Relaxed surfaces of Ni2FeMnB3 (Pnma)

Miller indices refer to the conventional cell with roughly a = 11.9 Å, b = 3.0 Å, c = 6.6 Å. A slab's termination, or an adsorbate's site, needn't be the most stable one. Unless it was free, the lattice is the bulk crystal's, which may come from another functional.

A (100) slab (12 B, 4 Fe, 4 Mn and 8 Ni atoms, net moment 0.4 μB), relaxed in r2SCAN with the first 11 atoms held:
28
Lattice="2.9721 0 0 0 6.7028 0 0 0 25.3302" pbc="T T F"
B 2.229 1.135 10.426
B 0.743 4.487 10.985
Ni 2.229 5.872 11.287
Ni 2.229 3.26 11.944
Mn 0.743 1.068 12.154
Fe 0.743 5.015 13.176
B 2.229 6.541 13.27
B 0.743 2.937 13.449
B 2.229 3.766 13.998
B 0.743 0.161 14.177
Fe 2.229 1.688 14.272
Fe 0.743 5.022 7.175
B 2.229 3.527 7.254
B 0.743 0.449 7.531
B 2.229 6.445 7.533
B 0.743 3.042 7.826
Fe 2.229 1.696 8.244
Mn 2.229 4.442 9.275
Ni 0.743 6.695 9.541
Ni 0.743 2.519 10.102
Mn 2.229 5.634 15.329
Ni 0.743 3.454 15.518
Ni 0.743 0.895 16.112
B 2.229 2.234 16.5
B 0.743 5.602 17.174
Ni 2.229 4.221 17.393
Ni 2.229 0.06 17.774
Mn 0.743 2.277 18.224

A (100) slab (24 B, 8 Fe, 8 Mn and 16 Ni atoms, net moment 0.3 μB), relaxed in r2SCAN with the first 24 atoms held:
56
Lattice="2.9721 0 0 0 13.4056 0 0 0 26.3515" pbc="T T F"
Fe 0.743 5.015 11.059
Fe 0.743 11.718 11.059
B 2.229 6.541 11.153
B 2.229 13.244 11.153
B 0.743 2.937 11.332
B 0.743 9.639 11.332
B 2.229 3.766 11.881
B 2.229 10.469 11.881
B 0.743 0.161 12.06
B 0.743 6.864 12.06
Fe 2.229 1.688 12.154
Fe 2.229 8.391 12.154
Mn 2.229 5.635 13.176
Mn 2.229 12.338 13.176
Ni 0.743 3.442 13.386
Ni 0.743 10.145 13.386
Ni 0.743 0.831 14.043
Ni 0.743 7.534 14.043
B 2.229 2.216 14.345
B 2.229 8.919 14.345
B 0.743 5.568 14.904
B 0.743 12.27 14.904
Ni 2.229 4.182 15.206
Ni 2.229 10.885 15.206
Mn 2.229 4.485 7.075
Ni 0.743 0.123 7.62
Ni 0.743 6.659 7.556
Ni 0.743 2.6 7.932
Ni 0.743 9.185 8.029
B 2.229 7.845 8.11
B 2.229 1.216 8.256
B 0.743 4.514 8.814
B 0.743 11.116 8.897
Ni 2.229 12.433 9.149
Ni 2.229 5.838 9.22
Ni 2.229 3.253 9.813
Ni 2.229 9.985 9.829
Mn 0.743 1.071 9.997
Mn 0.743 7.777 10.008
Ni 2.229 0.036 15.826
Ni 2.229 6.707 15.787
Mn 0.743 2.287 16.051
Mn 0.743 8.945 16.083
Fe 0.743 5.009 17.051
Fe 0.743 11.762 17.126
B 2.229 10.165 17.205
B 2.229 3.699 17.504
B 0.743 0.386 17.643
B 2.229 6.197 17.792
B 0.743 6.93 17.789
B 2.229 13.042 17.875
B 0.743 3.216 18.077
Fe 2.229 1.737 18.151
Fe 2.229 8.31 18.177
B 0.743 9.868 18.165
Mn 2.229 11.12 19.175

A (101) slab (24 B, 8 Fe, 8 Mn and 16 Ni atoms, net moment 2.2 μB), relaxed in r2SCAN with the first 22 atoms held:
56
Lattice="2.9721 0 0 0 13.8076 0 0 0 25.5145" pbc="T T F"
B 2.229 1.411 10.696
Ni 2.229 7.414 10.849
B 2.229 12.103 10.943
Mn 2.229 9.894 11.133
B 2.229 5.356 11.226
B 0.743 4.406 11.384
Mn 0.743 13.675 11.476
B 0.743 11.466 11.666
Ni 0.743 2.347 11.761
B 0.743 8.35 11.913
Fe 0.743 6.179 12.514
Mn 2.229 4.027 13
Fe 2.229 12.125 13.046
Ni 0.743 10.058 13.214
Ni 2.229 1.116 13.291
Ni 2.229 8.108 13.45
B 0.743 13.45 13.739
B 0.743 2.549 13.898
B 2.229 6.066 14.005
B 0.743 6.949 14.464
B 2.229 10.466 14.571
B 2.229 13.373 14.731
Mn 2.229 0.725 7.166
Fe 2.229 8.901 7.178
Ni 0.743 6.885 7.424
Ni 2.229 11.795 7.526
Ni 2.229 4.857 7.784
B 0.743 10.236 7.794
B 2.229 2.805 8.111
B 0.743 13.157 8.059
B 0.743 3.666 8.42
B 2.229 7.262 8.655
B 2.229 10.163 8.816
Ni 0.743 1.676 9.07
Ni 0.743 8.709 9.333
Ni 2.229 13.543 9.451
Mn 0.743 5.736 9.606
Fe 0.743 11.452 9.565
Fe 2.229 3.57 10.097
Ni 0.743 4.9 14.962
Ni 0.743 11.889 15.169
Ni 2.229 2.927 15.255
Fe 0.743 0.873 15.425
Mn 0.743 8.951 15.466
Fe 2.229 6.847 15.988
B 2.229 4.649 16.555
Ni 2.229 10.636 16.629
Mn 2.229 13.142 17.133
B 2.229 1.504 17.184
Mn 0.743 3.089 17.316
B 0.743 7.633 17.306
B 2.229 8.531 17.279
B 0.743 11.593 17.352
B 0.743 0.873 17.493
Ni 0.743 5.571 17.457
Fe 0.743 9.539 18.236

A (301) slab (36 B, 12 Fe, 12 Mn and 24 Ni atoms, net moment 0.5 μB), relaxed in r2SCAN with the first 32 atoms held:
84
Lattice="2.9721 0 0 0 23.4535 0 0 0 24.3563" pbc="T T F"
Ni 2.229 8.928 10.316
B 2.229 11.057 10.59
Fe 2.229 3.805 10.721
B 0.743 5.299 10.659
Mn 0.743 20.006 10.938
Ni 0.743 12.4 11.044
B 2.229 16.743 11.13
B 0.743 17.737 11.086
Ni 2.229 22.08 11.172
Mn 2.229 14.475 11.278
Fe 0.743 7.222 11.494
B 2.229 5.728 11.557
B 0.743 23.423 11.626
Ni 0.743 2.099 11.899
Mn 0.743 10.11 12.037
B 2.229 8.482 12.361
Fe 2.229 18.384 12.434
B 2.229 20.486 12.527
Ni 0.743 16.246 12.587
Ni 0.743 4.675 12.681
B 0.743 13.643 12.795
B 2.229 3.131 12.871
Ni 2.229 12.098 12.985
Ni 2.229 0.528 13.079
B 0.743 19.742 13.139
Fe 0.743 21.843 13.232
B 0.743 8.292 13.305
Mn 2.229 6.664 13.629
Ni 2.229 14.675 13.766
B 2.229 16.804 14.04
B 0.743 11.046 14.109
Fe 2.229 9.552 14.171
B 0.743 22.881 7.247
Fe 2.229 21.457 7.339
Mn 0.743 14.287 7.395
B 2.229 11.122 7.504
B 2.229 0.065 7.6
Ni 0.743 6.816 7.634
B 0.743 11.707 7.586
B 2.229 5.595 7.654
Mn 2.229 8.903 7.72
Ni 2.229 16.502 7.821
Fe 0.743 1.428 8.005
B 0.743 17.72 8.347
Ni 0.743 19.744 8.388
Mn 0.743 4.362 8.491
B 2.229 2.76 8.856
Fe 2.229 12.658 8.889
B 2.229 14.774 9.012
Ni 0.743 22.237 9.248
B 0.743 8.022 9.295
Ni 0.743 10.534 9.272
B 2.229 20.765 9.371
Ni 2.229 6.416 9.552
B 0.743 14.001 9.653
Ni 2.229 18.256 9.667
B 0.743 2.549 9.775
Fe 0.743 16.091 9.799
Mn 2.229 0.894 10.14
Mn 0.743 2.309 14.394
Ni 0.743 18.119 14.409
B 0.743 0.019 14.61
Ni 2.229 4.359 14.612
B 2.229 22.5 14.645
Mn 2.229 20.193 14.735
B 2.229 11.473 15.015
Fe 0.743 12.952 14.953
B 0.743 5.723 15.157
Ni 0.743 7.928 15.399
Mn 0.743 15.811 15.54
Ni 0.743 21.838 15.889
Fe 2.229 0.734 15.958
Ni 0.743 10.352 16.118
B 2.229 8.866 16.198
B 2.229 14.362 16.195
Ni 2.229 17.874 16.221
B 2.229 2.789 16.343
Ni 2.229 6.278 16.305
B 0.743 19.203 16.32
B 0.743 2.082 16.617
Fe 0.743 4.194 16.633
B 0.743 13.936 16.778
Mn 2.229 12.347 17.149
Ni 2.229 20.209 17.114

A (201) slab (36 B, 12 Fe, 12 Mn and 24 Ni atoms, net moment 0.7 μB), relaxed in r2SCAN with the first 28 atoms held:
84
Lattice="2.9721 0 0 0 18.0397 0 0 0 27.3283" pbc="T T F"
B 2.229 1.126 11.632
Mn 0.743 2.786 11.625
Mn 2.229 7.215 11.715
B 2.229 9.47 12.003
B 0.743 10.454 12.15
Mn 0.743 12.709 12.439
B 0.743 0.758 12.522
Mn 2.229 17.138 12.528
Ni 2.229 4.556 12.936
B 0.743 6.108 13.044
Ni 2.229 14.7 13.065
Ni 0.743 8.703 13.339
Fe 2.229 1.83 13.613
Fe 2.229 10.831 13.597
B 0.743 3.308 13.838
B 0.743 15.931 13.768
B 2.229 12.876 14.09
Ni 2.229 6.936 14.196
Ni 0.743 17.969 14.443
B 0.743 12.029 14.549
B 2.229 3.557 14.801
B 2.229 8.973 14.871
Fe 0.743 5.035 15.025
Fe 0.743 14.073 15.042
Ni 2.229 16.201 15.3
B 2.229 0.757 15.595
Ni 0.743 10.205 15.574
Ni 0.743 2.309 15.703
B 2.229 14.291 7.127
Mn 0.743 15.919 7.066
Mn 2.229 2.199 7.296
B 2.229 4.399 7.419
B 0.743 5.021 7.549
B 0.743 13.765 7.627
Mn 0.743 7.762 7.852
Mn 2.229 12.226 8.029
Ni 2.229 17.682 8.429
B 0.743 1.161 8.565
Ni 2.229 9.794 8.649
Fe 2.229 5.821 8.972
Ni 0.743 3.661 9.063
Fe 2.229 14.931 9.101
B 0.743 10.995 9.287
B 0.743 16.385 9.333
B 2.229 7.888 9.528
Ni 2.229 1.903 9.746
Ni 0.743 13.042 9.945
B 0.743 7.03 10.003
B 2.229 16.62 10.291
B 2.229 3.977 10.448
Fe 0.743 0.047 10.552
Fe 0.743 9.075 10.555
Ni 2.229 11.241 10.815
Ni 0.743 5.258 11.074
B 2.229 13.847 11.094
Ni 0.743 15.373 11.214
B 2.229 6.109 16.106
Mn 0.743 7.793 16.11
Mn 2.229 12.158 16.197
B 2.229 14.455 16.465
B 0.743 15.439 16.636
Mn 2.229 4.07 17.026
B 0.743 5.756 16.995
Mn 0.743 17.667 16.967
Ni 2.229 1.577 17.528
Ni 2.229 9.591 17.456
B 0.743 11.132 17.641
Ni 0.743 13.617 17.712
Fe 2.229 6.878 18.043
Fe 2.229 15.778 18.111
B 0.743 2.814 18.321
B 0.743 8.342 18.374
Ni 2.229 11.92 18.76
B 2.229 17.758 18.835
Ni 0.743 4.954 18.962
B 2.229 13.899 19.131
B 0.743 16.909 19.135
B 2.229 8.573 19.383
Fe 0.743 0.996 19.483
Ni 2.229 3.119 19.549
Fe 0.743 10.031 19.568
B 2.229 5.771 19.891
Ni 0.743 14.901 19.887
Ni 0.743 7.165 20.071

A (102) slab (48 B, 16 Fe, 16 Mn and 32 Ni atoms, net moment 0.3 μB), relaxed in r2SCAN with the first 44 atoms held:
112
Lattice="2.9721 0 0 0 25.0562 0 0 0 27.7477" pbc="T T F"
Ni 2.229 10.196 11.809
Mn 2.229 19.236 11.763
B 0.743 8.659 11.899
B 2.229 5.563 12.011
B 2.229 21.427 12.095
Mn 2.229 13.095 12.206
Fe 0.743 15.301 12.238
B 0.743 17.552 12.161
Fe 2.229 1.71 12.507
Mn 0.743 3.916 12.538
B 0.743 20.64 12.649
B 2.229 24.515 12.584
B 0.743 11.447 12.734
B 2.229 8.352 12.845
Ni 0.743 6.815 12.936
Mn 0.743 22.831 12.981
Ni 2.229 16.957 13.599
B 2.229 14.842 13.661
Ni 0.743 0.12 13.838
Fe 0.743 9.478 13.829
Ni 0.743 18.908 13.825
B 0.743 2.209 13.953
B 2.229 3.17 14.021
Ni 2.229 5.259 14.136
Ni 2.229 11.527 14.149
Fe 2.229 20.957 14.145
B 0.743 15.593 14.313
Ni 0.743 13.478 14.375
Mn 2.229 7.604 14.992
Ni 2.229 23.621 15.038
B 0.743 22.084 15.129
B 2.229 18.988 15.24
B 2.229 9.796 15.325
Mn 2.229 1.463 15.436
B 0.743 5.921 15.39
Fe 0.743 3.669 15.467
Fe 2.229 15.135 15.736
B 2.229 12.883 15.813
Mn 0.743 17.341 15.768
B 0.743 9.008 15.879
B 0.743 24.872 15.963
B 2.229 21.776 16.075
Mn 0.743 11.2 16.211
Ni 0.743 20.239 16.165
B 0.743 0.895 7.262
B 2.229 12.991 7.316
Ni 2.229 15.075 7.343
B 2.229 1.297 7.381
Ni 0.743 17.143 7.451
B 0.743 13.755 7.594
Fe 2.229 19.174 7.676
Ni 2.229 3.391 7.81
Ni 0.743 11.756 8.06
Mn 2.229 5.777 8.553
B 0.743 20.327 8.589
B 2.229 17.25 8.737
Ni 2.229 21.879 8.687
Mn 2.229 24.64 8.84
B 0.743 4.078 8.942
B 2.229 7.983 8.909
Fe 0.743 1.855 9.052
B 0.743 7.296 9.092
Mn 0.743 15.549 9.307
B 2.229 11.121 9.434
Fe 2.229 13.357 9.354
B 0.743 23.093 9.531
Mn 0.743 9.439 9.573
B 2.229 20.017 9.575
Ni 0.743 18.498 9.734
B 2.229 1.397 10.418
Ni 2.229 3.519 10.436
Ni 0.743 5.505 10.601
Ni 0.743 11.757 10.641
Fe 0.743 21.101 10.602
B 0.743 13.847 10.733
B 2.229 14.823 10.808
Fe 2.229 7.546 10.917
Ni 2.229 16.899 10.898
Ni 2.229 23.159 10.922
Ni 0.743 0.032 11.137
B 0.743 2.147 11.09
B 2.229 3.242 16.89
Ni 2.229 5.332 16.85
Ni 0.743 7.265 17.02
Ni 0.743 13.536 17.092
Fe 0.743 22.905 17.051
B 0.743 15.622 17.233
B 2.229 16.592 17.336
Fe 2.229 9.3 17.356
Ni 2.229 18.687 17.35
Ni 2.229 24.933 17.37
Ni 0.743 1.864 17.521
B 0.743 3.976 17.595
Ni 2.229 11.871 18.197
B 0.743 19.518 18.2
B 2.229 7.287 18.411
B 0.743 10.36 18.388
Mn 2.229 21.034 18.378
Mn 2.229 14.844 18.749
Fe 0.743 17.19 18.682
B 2.229 23.142 18.915
B 2.229 1.283 19.001
Fe 2.229 3.465 18.981
Mn 0.743 5.729 19.106
B 0.743 22.458 19.075
B 0.743 13.062 19.198
Ni 0.743 8.485 19.266
B 2.229 10.038 19.365
Mn 0.743 24.664 19.414
Ni 0.743 1.959 20.143
Fe 0.743 11.193 20.27
Ni 2.229 13.164 20.491

A (111) slab (48 B, 16 Fe, 16 Mn and 32 Ni atoms), relaxed in r2SCAN:
112
Lattice="7.3322 0 0 1.2048 12.3735 0 0 0 24.6744" pbc="T T F"
Mn 3.103 0.6 7.191
Fe 0.655 5.921 7.35
Ni 2.027 3.382 7.534
Ni 6.474 9.518 7.636
B 5.967 11.462 7.628
Mn 6.812 3.503 7.737
B 2.569 11.776 7.76
B 6.038 5.544 7.883
B 2.556 5.268 7.989
Ni 0.793 1.29 8.056
B 0.939 7.915 8.092
B 4.79 8.543 8.107
Ni 4.484 2.537 8.274
Fe 4.25 10.628 8.287
Fe 7.877 11.717 8.438
B 6.202 1.46 8.599
Ni 6.45 7.374 8.619
B 5.051 4.443 8.724
Mn 4.167 6.431 8.713
Ni 2.836 8.566 8.685
B 1.159 4.6 8.837
B 2.618 2.054 8.853
B 2.227 10.518 8.851
B 6.208 10.706 9.184
Ni 4.544 0.375 9.369
Ni 1.696 6.571 9.526
Fe 3.087 4.18 9.611
Mn 7.905 9.302 9.625
Mn 1.943 0.071 9.846
Fe 6.779 5.233 9.87
Ni 0.91 2.821 9.988
Ni 5.296 9.013 10.091
B 4.824 11.052 10.273
B 1.394 11.18 10.343
Mn 5.617 2.931 10.386
B 4.758 4.982 10.447
Ni 6.925 0.81 10.496
B 7.254 7.31 10.522
B 3.496 7.84 10.516
B 1.353 4.782 10.614
Ni 3.295 1.946 10.807
Fe 3.083 10.04 10.86
Ni 5.358 6.845 11.129
Fe 6.748 11.123 11.132
B 5.081 0.936 11.383
B 3.878 3.824 11.51
B 7.32 4.019 11.462
Ni 1.699 7.991 11.502
B 1.45 1.461 11.563
Mn 3.06 5.881 11.61
B 1.098 9.974 11.636
B 5.008 10.149 11.807
Ni 7.768 5.982 12.144
Ni 4.558 12.2 12.09
Fe 1.882 3.55 12.254
Mn 6.702 8.695 12.273
Fe 5.554 4.647 12.42
Mn 1.938 11.876 12.402
Ni 7 2.215 12.53
Ni 4.083 8.37 12.584
B 3.633 10.422 12.867
B 7.543 10.597 13.039
Mn 4.376 2.316 13.064
B 5.986 6.737 13.111
Ni 5.737 0.206 13.173
B 7.448 4.178 13.213
B 3.558 4.374 13.165
B 2.355 7.262 13.291
Ni 2.078 1.352 13.546
Fe 1.893 9.448 13.543
Fe 5.558 10.531 13.815
Ni 4.14 6.251 13.867
B 6.083 3.416 14.06
B 3.94 0.358 14.159
B 0.182 0.888 14.152
B 2.678 3.215 14.227
Ni 7.843 7.387 14.178
Mn 1.819 5.266 14.288
B 7.247 9.391 14.332
B 3.817 9.519 14.401
Ni 3.345 11.557 14.583
Ni 6.525 5.376 14.686
Fe 0.657 2.965 14.805
Mn 5.493 8.126 14.828
Mn 8.068 11.269 15.05
Ni 5.74 1.626 15.148
Fe 4.349 4.017 15.063
Ni 2.892 7.822 15.306
B 2.433 9.865 15.491
B 6.277 3.597 15.837
B 4.818 6.144 15.821
B 6.414 10.052 15.823
Mn 3.269 1.766 15.961
B 2.385 3.754 15.95
Ni 5.804 12.005 15.989
Ni 0.986 0.823 16.055
B 1.233 6.737 16.075
Fe 8.096 8.853 16.237
Ni 2.952 5.66 16.401
Fe 4.39 9.942 16.388
B 6.497 0.282 16.583
Ni 6.642 6.907 16.619
B 3.851 12.028 16.568
B 4.88 2.929 16.685
B 1.398 2.654 16.792
Mn 0.624 4.694 16.937
B 6.071 8.795 16.914
B 2.674 9.109 17.047
Ni 2.167 11.053 17.039
Ni 5.409 4.815 17.14
Fe 6.781 2.276 17.324
Mn 4.333 7.597 17.484

A (302) slab (48 B, 16 Fe, 16 Mn and 32 Ni atoms, net moment 0.7 μB), relaxed in r2SCAN with the first 44 atoms held:
112
Lattice="2.9721 0 0 0 31.4203 0 0 0 24.8898" pbc="T T F"
Mn 0.743 29.101 10.632
B 0.743 19.597 10.675
B 2.229 4.187 10.755
Ni 0.743 8.32 10.802
Fe 0.743 12.225 10.828
Ni 0.743 16.167 10.792
Mn 0.743 5.831 10.985
Ni 0.743 25.008 10.951
Mn 2.229 2.052 11.353
Ni 2.229 14.295 11.387
Ni 2.229 23.137 11.547
Fe 2.229 27.078 11.51
Ni 2.229 30.983 11.536
B 0.743 3.696 11.583
Mn 2.229 10.202 11.706
B 2.229 19.706 11.663
B 2.229 16.821 12.049
Fe 0.743 21.137 12.097
B 2.229 12.392 12.314
B 2.229 29.031 12.29
B 0.743 0.681 12.407
Ni 0.743 18.342 12.378
Ni 2.229 7.396 12.535
B 2.229 25.057 12.506
B 0.743 13.345 12.599
B 0.743 28.127 12.623
Fe 2.229 4.601 12.817
B 0.743 8.917 12.864
B 0.743 6.032 13.25
Mn 0.743 15.536 13.207
B 2.229 22.042 13.33
Ni 0.743 2.601 13.367
Ni 0.743 26.175 13.377
Fe 0.743 30.08 13.403
Ni 0.743 11.443 13.526
Mn 0.743 23.686 13.56
Mn 2.229 19.907 13.928
Ni 2.229 0.73 13.963
Ni 2.229 9.571 14.122
Fe 2.229 13.513 14.085
Ni 2.229 17.418 14.111
B 2.229 6.141 14.239
B 0.743 21.551 14.159
Mn 2.229 28.057 14.281
B 2.229 24.442 7.134
B 0.743 23.903 7.264
Ni 2.229 3.227 7.509
Fe 2.229 0.321 7.619
B 0.743 4.582 7.883
B 2.229 20.785 7.884
B 0.743 1.737 8.012
Mn 0.743 11.305 7.955
B 2.229 17.801 8.209
Ni 0.743 21.976 8.167
Fe 0.743 25.76 8.199
Ni 0.743 29.832 8.23
Mn 0.743 19.382 8.298
Ni 0.743 7.1 8.578
B 0.743 17.236 8.631
Mn 2.229 15.65 8.793
Ni 2.229 5.234 8.932
Fe 2.229 9.188 8.926
B 2.229 1.83 9.041
Ni 2.229 13.177 9.04
Ni 2.229 27.973 8.982
Mn 2.229 23.777 9.168
B 2.229 30.366 9.403
Fe 0.743 3.234 9.558
B 2.229 11.18 9.649
B 2.229 26.006 9.652
Ni 0.743 0.509 9.794
B 2.229 7.204 9.848
B 0.743 14.261 9.848
B 0.743 10.247 9.974
Ni 2.229 21.006 9.97
B 0.743 26.939 9.952
Fe 2.229 18.172 10.244
B 0.743 22.52 10.297
B 2.229 3.184 14.623
Fe 0.743 7.571 14.664
Ni 0.743 4.726 14.935
B 2.229 15.472 14.876
B 2.229 30.22 14.932
B 0.743 18.55 15.027
B 2.229 11.487 15.078
Ni 2.229 25.227 15.115
B 0.743 14.552 15.246
B 0.743 31.178 15.269
Fe 2.229 22.499 15.356
B 0.743 26.785 15.505
Mn 0.743 1.94 15.817
Ni 0.743 12.581 15.885
B 0.743 23.912 15.871
Ni 0.743 29.218 15.937
Fe 0.743 16.52 16.009
Ni 0.743 20.485 15.984
Mn 0.743 10.098 16.117
B 2.229 8.513 16.267
Ni 2.229 18.619 16.425
Mn 2.229 6.372 16.616
Ni 2.229 3.786 16.659
B 0.743 7.949 16.699
Ni 2.229 27.338 16.672
Fe 2.229 31.409 16.681
Mn 2.229 14.518 16.926
B 2.229 24.008 16.9
B 0.743 4.944 17.005
B 2.229 21.176 17.014
Fe 0.743 25.424 17.288
Ni 0.743 22.516 17.397
B 2.229 16.983 17.634
B 0.743 17.4 17.843
